Relaxed structures: Fm-3m NiSi2(111) on Cmcm Nb2B3(010)

5 cells of NiSi2(111) on 6 of Nb2B3(010), with [1-21] along [100]; the film is strained by +0.3% and −1.4% in the plane and +0.5% along its normal. The learned potential PET-MAD placed the film on the substrate, for up to three pairs of terminations. DFT then relaxed up to 6 Å on each side of the interface, with the rest of the substrate held and the rest of the film rigid, and the same atoms of each slab alone.

The interface (72 B, 48 Nb, 20 Ni and 40 Si atoms), relaxed in r2SCAN+rVV10:
180
Lattice="0 6.6035 0 -9.3698 -3.3017 0 0 0 44.8" pbc="T T F"
Nb -8.588 -1.652 7.283
Nb -5.465 -1.652 7.283
Nb -8.588 1.65 7.283
Nb -5.465 1.65 7.283
Nb -2.341 1.65 7.283
Nb -2.341 4.951 7.283
B -7.026 -0.005 7.981
B -3.903 -0.005 7.981
B -0.78 -0.005 7.981
B -7.026 3.297 7.981
B -3.903 3.297 7.981
B -0.78 3.297 7.981
B -8.588 -0.002 8.922
B -5.465 -0.002 8.922
B -2.342 -0.002 8.922
B -8.588 3.3 8.922
B -5.465 3.3 8.922
B -2.342 3.3 8.922
Nb -7.028 -1.652 9.839
Nb -7.028 1.649 9.839
Nb -3.905 1.649 9.839
Nb -0.781 1.649 9.839
Nb -3.905 4.951 9.839
Nb -0.781 4.951 9.839
B -8.59 -0.002 10.72
B -5.467 -0.002 10.72
B -2.343 -0.002 10.72
B -8.59 3.3 10.72
B -5.467 3.3 10.72
B -2.343 3.3 10.72
B -7.028 -0.001 11.617
B -3.905 -0.001 11.617
B -0.782 -0.001 11.617
B -7.028 3.3 11.617
B -3.905 3.3 11.617
B -0.782 3.3 11.617
Nb -8.589 -1.651 12.493
Nb -5.466 -1.651 12.493
Nb -8.589 1.651 12.493
Nb -5.466 1.651 12.493
Nb -2.342 1.651 12.493
Nb -2.342 4.953 12.493
B -7.027 0 13.403
B -3.904 0 13.403
B -0.781 0 13.403
B -7.027 3.302 13.403
B -3.904 3.302 13.403
B -0.781 3.302 13.403
B -8.589 0 14.366
B -5.466 0 14.366
B -2.342 0 14.366
B -8.589 3.302 14.366
B -5.466 3.302 14.366
B -2.342 3.302 14.366
Nb -7.027 -1.651 15.093
Nb -7.027 1.651 15.093
Nb -3.904 1.651 15.093
Nb -0.781 1.651 15.093
Nb -3.904 4.953 15.093
Nb -0.781 4.953 15.093
Nb -8.589 0 16.943
Nb -5.466 0 16.943
Nb -2.342 0 16.943
Nb -8.589 3.302 16.943
Nb -5.466 3.302 16.943
Nb -2.342 3.302 16.943
B -7.027 -1.651 17.67
B -7.027 1.651 17.67
B -3.904 1.651 17.67
B -0.781 1.651 17.67
B -3.904 4.953 17.67
B -0.781 4.953 17.67
B -8.589 -1.651 18.634
B -5.466 -1.651 18.634
B -8.589 1.651 18.634
B -5.466 1.651 18.634
B -2.342 1.651 18.634
B -2.342 4.953 18.634
Nb -7.027 0 19.544
Nb -3.904 0 19.544
Nb -0.781 0 19.544
Nb -7.027 3.302 19.544
Nb -3.904 3.302 19.544
Nb -0.781 3.302 19.544
B -8.586 -1.649 20.438
B -5.465 -1.649 20.449
B -8.586 1.655 20.437
B -5.466 1.656 20.444
B -2.346 1.653 20.436
B -2.344 4.954 20.438
B -7.025 -1.648 21.334
B -7.024 1.655 21.334
B -3.909 1.656 21.334
B -0.782 1.654 21.319
B -3.905 4.957 21.334
B -0.78 4.956 21.32
Nb -8.582 0.006 22.214
Nb -5.466 0.011 22.246
Nb -2.35 0.007 22.214
Nb -8.59 3.311 22.214
Nb -5.467 3.309 22.239
Nb -2.343 3.306 22.213
B -0.788 1.652 23.127
B -0.774 4.953 23.126
B -7.032 -1.659 23.178
B -7.023 1.663 23.162
B -3.909 1.663 23.162
B -3.899 4.945 23.177
B -8.608 -1.631 24.031
B -8.575 1.656 24.044
B -2.357 1.653 24.043
B -2.323 4.975 24.031
B -5.467 -1.63 24.056
B -5.466 1.655 24.096
Nb -0.736 0.008 24.78
Nb -0.824 3.309 24.78
Nb -7.069 0.022 24.855
Nb -3.866 0.024 24.855
Nb -7.033 3.315 24.905
Nb -3.897 3.32 24.898
Si -9.033 1.443 26.535
Si -5.462 1.444 26.471
Si -1.885 1.442 26.541
Si -7.314 -1.749 26.904
Si -3.603 4.854 26.9
Ni -9.174 -3.05 27.465
Ni -5.459 3.54 27.494
Ni -1.745 3.557 27.464
Ni -7.296 0.361 27.637
Ni -3.622 0.36 27.635
Si -9.239 -0.825 28.258
Si -7.318 2.497 28.342
Si -3.601 2.496 28.34
Si -1.681 5.778 28.259
Si -5.46 -0.826 28.36
Si -9.205 -3.011 29.785
Si -5.459 3.579 29.828
Si -1.714 3.592 29.784
Si -7.332 0.31 29.878
Si -3.586 0.312 29.877
Ni -9.214 -0.828 30.633
Ni -1.704 5.775 30.633
Ni -5.457 -0.838 30.677
Ni -7.336 2.497 30.684
Ni -3.579 2.498 30.684
Si -7.344 -1.932 31.441
Si -9.21 1.363 31.424
Si -5.458 1.371 31.429
Si -1.706 1.362 31.425
Si -3.572 4.672 31.441
Si -9.211 -0.843 32.988
Si -5.463 -0.843 32.988
Si -7.337 2.459 32.988
Si -3.589 2.459 32.988
Si -1.715 5.761 32.988
Ni -7.338 -1.955 33.749
Ni -9.212 1.347 33.749
Ni -5.464 1.347 33.749
Ni -1.716 1.347 33.749
Ni -3.59 4.649 33.749
Si -9.212 -3.066 34.554
Si -7.338 0.236 34.554
Si -3.59 0.236 34.554
Si -5.464 3.538 34.554
Si -1.716 3.538 34.554
Si -7.338 -1.945 36.114
Si -9.212 1.356 36.114
Si -5.464 1.356 36.114
Si -1.716 1.356 36.114
Si -3.59 4.658 36.114
Ni -9.213 -3.058 36.844
Ni -7.339 0.244 36.844
Ni -3.591 0.244 36.844
Ni -5.465 3.545 36.844
Ni -1.717 3.545 36.844
Si -9.212 -0.869 37.612
Si -5.464 -0.869 37.612
Si -7.338 2.433 37.612
Si -3.59 2.433 37.612
Si -1.716 5.735 37.612

The strained slab of Fm-3m NiSi2(111) alone (20 Ni and 40 Si atoms), relaxed in r2SCAN+rVV10:
60
Lattice="0 6.6035 0 -9.3698 -3.3017 0 0 0 24" pbc="T T F"
Si -7.32 -1.859 6.64
Si -9.194 1.443 6.64
Si -5.446 1.443 6.64
Si -1.698 1.443 6.64
Si -3.572 4.745 6.64
Ni -9.194 -2.964 7.364
Ni -7.32 0.337 7.364
Ni -3.572 0.337 7.364
Ni -5.446 3.639 7.364
Ni -1.698 3.639 7.364
Si -9.195 -0.773 8.081
Si -5.447 -0.773 8.081
Si -7.321 2.528 8.081
Si -3.573 2.528 8.081
Si -1.699 5.83 8.081
Si -9.198 -2.974 9.645
Si -7.324 0.328 9.645
Si -3.576 0.328 9.645
Si -5.45 3.629 9.645
Si -1.702 3.629 9.645
Ni -9.2 -0.786 10.439
Ni -5.452 -0.786 10.439
Ni -7.325 2.516 10.439
Ni -3.578 2.516 10.439
Ni -1.704 5.818 10.439
Si -7.325 -1.901 11.225
Si -9.199 1.401 11.225
Si -5.451 1.401 11.225
Si -1.703 1.401 11.225
Si -3.577 4.703 11.225
Si -9.202 -0.802 12.774
Si -5.454 -0.802 12.774
Si -7.328 2.5 12.774
Si -3.58 2.5 12.774
Si -1.706 5.802 12.774
Ni -7.329 -1.913 13.535
Ni -9.203 1.388 13.535
Ni -5.455 1.388 13.535
Ni -1.707 1.388 13.535
Ni -3.581 4.69 13.535
Si -9.203 -3.024 14.34
Si -7.329 0.277 14.34
Si -3.581 0.277 14.34
Si -5.455 3.579 14.34
Si -1.707 3.579 14.34
Si -7.329 -1.904 15.9
Si -9.203 1.398 15.9
Si -5.455 1.398 15.9
Si -1.707 1.398 15.9
Si -3.581 4.7 15.9
Ni -9.204 -3.017 16.63
Ni -7.33 0.285 16.63
Ni -3.582 0.285 16.63
Ni -5.456 3.587 16.63
Ni -1.708 3.587 16.63
Si -9.203 -0.828 17.398
Si -5.455 -0.828 17.398
Si -7.329 2.474 17.398
Si -3.581 2.474 17.398
Si -1.707 5.776 17.398
